Relaxed structures: Pm-3m SrTiO3(110) on P-4m2 InGaP2(100) [zincblende (110)]

1 cell of SrTiO3(110) on 1 of InGaP2(100), with [001] along [010]; the film is strained by +3.5% and +2.1% in the plane and −1.5% along its normal. The learned potential PET-MAD placed the film on the substrate, for up to three pairs of terminations. DFT then relaxed up to 6 Å on each side of the interface, with the rest of the substrate held and the rest of the film rigid, and the same atoms of each slab alone.

The strained slab of Pm-3m SrTiO3(110) alone (21 O, 7 Sr and 7 Ti atoms), relaxed in r2SCAN+rVV10:
35
Lattice="3.9847 0 0 0 5.7092 0 0 0 32" pbc="T T F"
O 1.879 4.391 6.817
O 3.876 2.594 7.819
Sr 3.866 5.652 7.835
Ti 1.876 3.009 7.868
O 1.886 1.03 8.999
O 1.884 3.949 9.406
O 3.895 5.582 10.55
Ti 1.825 5.684 10.537
Sr 3.86 2.811 10.6
O 1.886 1.385 11.831
O 1.89 4.225 11.979
Ti 1.88 2.798 13.27
O 3.872 2.798 13.27
Sr 3.872 5.653 13.27
O 1.88 1.371 14.629
O 1.88 4.225 14.629
Sr 3.872 2.798 15.988
Ti 1.88 5.653 15.988
O 3.872 5.653 15.988
O 1.88 1.371 17.346
O 1.88 4.225 17.346
Ti 1.88 2.798 18.705
O 3.872 2.798 18.705
Sr 3.872 5.653 18.705
O 1.88 1.371 20.064
O 1.88 4.225 20.064
Ti 1.894 0.017 21.429
Sr 3.878 2.859 21.396
O 3.869 5.634 21.421
O 1.883 4.025 22.617
O 1.879 1.117 22.933
Sr 3.876 0.038 24.127
O 3.872 2.656 24.221
Ti 1.887 3.104 24.158
O 1.882 4.498 25.19

The interface (6 Ga, 6 In, 21 O, 12 P, 7 Sr and 7 Ti atoms), relaxed in r2SCAN+rVV10:
59
Lattice="3.9847 0 0 0 5.7092 0 0 0 56" pbc="T T F"
P 3.98 1.449 6.779
Ga 1.989 2.497 7.474
In 0.002 0.016 8.916
P 1.992 4.179 9.091
P 0.002 1.523 11
Ga 1.995 2.837 11.064
In 0 0 13.023
P 1.992 4.161 13.023
P 0 1.548 15.015
Ga 1.992 2.855 15.015
In 0 0 17.008
P 1.992 4.161 17.008
P 0 1.548 19
Ga 1.992 2.855 19
In 0 0 20.992
P 1.992 4.161 20.992
P 0 1.548 22.985
Ga 1.992 2.855 22.985
In 0.001 0.002 24.98
P 1.993 4.158 24.976
P 0 1.572 26.974
Ga 1.992 2.887 26.998
In 0.001 5.566 28.787
P 1.993 4.043 29.047
O 0.074 0.922 30.718
Sr 2.115 2.353 31.666
O 2.058 5.258 32.143
Ti 0.192 5.414 32.063
O 0.076 3.544 32.888
O 0.094 0.866 33.445
Ti 0.186 2.603 34.522
O 2.054 2.535 34.583
Sr 2.12 5.511 34.689
O 0.094 4.062 35.806
O 0.087 1.188 36.006
Sr 2.096 2.591 37.283
Ti 0.103 5.446 37.283
O 2.096 5.446 37.283
O 0.103 1.164 38.642
O 0.103 4.019 38.642
Ti 0.103 2.591 40.001
O 2.096 2.591 40.001
Sr 2.096 5.446 40.001
O 0.103 1.164 41.36
O 0.103 4.019 41.36
Sr 2.096 2.591 42.719
Ti 0.103 5.446 42.719
O 2.096 5.446 42.719
O 0.103 1.164 44.078
O 0.103 4.019 44.078
O 2.092 2.573 45.434
Ti 0.118 2.665 45.442
Sr 2.101 5.506 45.41
O 0.106 0.963 46.63
O 0.102 3.765 46.947
Sr 2.099 2.686 48.14
Ti 0.11 0.043 48.171
O 2.095 5.304 48.234
O 0.105 1.437 49.203
